Computed properties of YCo3NiSn (P2/m)

YCo3NiSn was derived from LaNi4Ge (Cmmm; itself a constructed crystal) by replacing La by Y, then replacing Ge by Sn, then replacing 75% of the Ni by Co in an ordered pattern.

We optimised the atoms and lattice with plane-wave r2SCAN, keeping the symmetry. For comparison we relaxed it with the hybrid HSE06, PBEsol and the machine-learned potential PET-OMat-S.

Computing times, on virtual CPUs of a shared AMD EPYC server
Method | k-points | One run
r2SCAN | 9×9×10 | 3.1 min on 2 CPUs
PBEsol | 9×9×10 | 2.9 min on 1 CPU
HSE06 | 7×7×8 | 97 s on 12 CPUs
PET-OMat-S | n/a | under 1 s on 1 CPU
PBEsol+DMFT (w2dynamics) | 8×8×8 | not given
One run is the wall time to compute the 6-atom cell from scratch, at fixed geometry with those k-points, plus any analysis of its bands, orbitals and charges, which differs between methods. DMFT's k-points and times are for primitive cells, which can have fewer atoms, and one run covers its bands and all the iterations of its loop.

r2SCAN tends to overstate a metal's moments. HSE06 tends to make a metal's bands too wide and its moments too large, so a GGA is often nearer to measurement. The density of states is a broadened average over interpolated bands, and can be 20% or more from the value at the Fermi level itself. Bulk YCo3NiSn was computed with parallel spins. At its relaxed geometry under PBEsol, the lower of two antiparallel starts ends within 15 meV per magnetic atom, so the true order is left open. That test may not hold for r2SCAN, which finds much larger moments.

The crystal is monoclinic (P2/m). Its primitive cell in fractional coordinates:
a, b, c = 5.205, 5.304, 4.056 Å; α, β, γ = 90°, 90°, 123.02°
Ni 0 0.5 0.5
Co 0.5 0 0.5
Co 0.707 0.3061 0
Co 0.293 0.6939 0
Sn 0.5 0.5 0.5
Y 0 0 0

Property | r2SCAN | HSE06 | PBEsol | PET-OMat-S
Formation energy (eV/atom) | −0.196 | −0.365 | −0.207 | −0.191
Spin moment per atom (μB) | 0.91 | 1.11 | 0.44 | n/a
Volume per atom (Å³) | 15.65 | 16.63 | 14.70 | 15.38
Bulk modulus (GPa) | n/a | n/a | 138 | 113
Density of states within 0.4 eV of E_F (states/eV per atom) | 0.73 | 0.33 | 1.30 | n/a
Shear modulus (GPa) | n/a | n/a | 68 | 57

It has no band gap in r2SCAN. It has none in HSE06 either. Dynamical mean-field theory (PBEsol+DMFT in w2dynamics; U = 7.3 eV and J = 0.88 eV on Co d; U = 8.5 eV and J = 0.93 eV on Ni d) describes the paramagnet at 600 K. Such results depend on U and J. The paramagnet is a Fermi liquid. It has a mass enhancement of 2.3 and unscreened d moments of up to 0.8 μB.

At 0 K, r2SCAN finds no imaginary vibration at the zone centre. Its r2SCAN energy of mixing from YNi4Sn and YCo4Sn in the Cmmm structure is +29 meV/atom.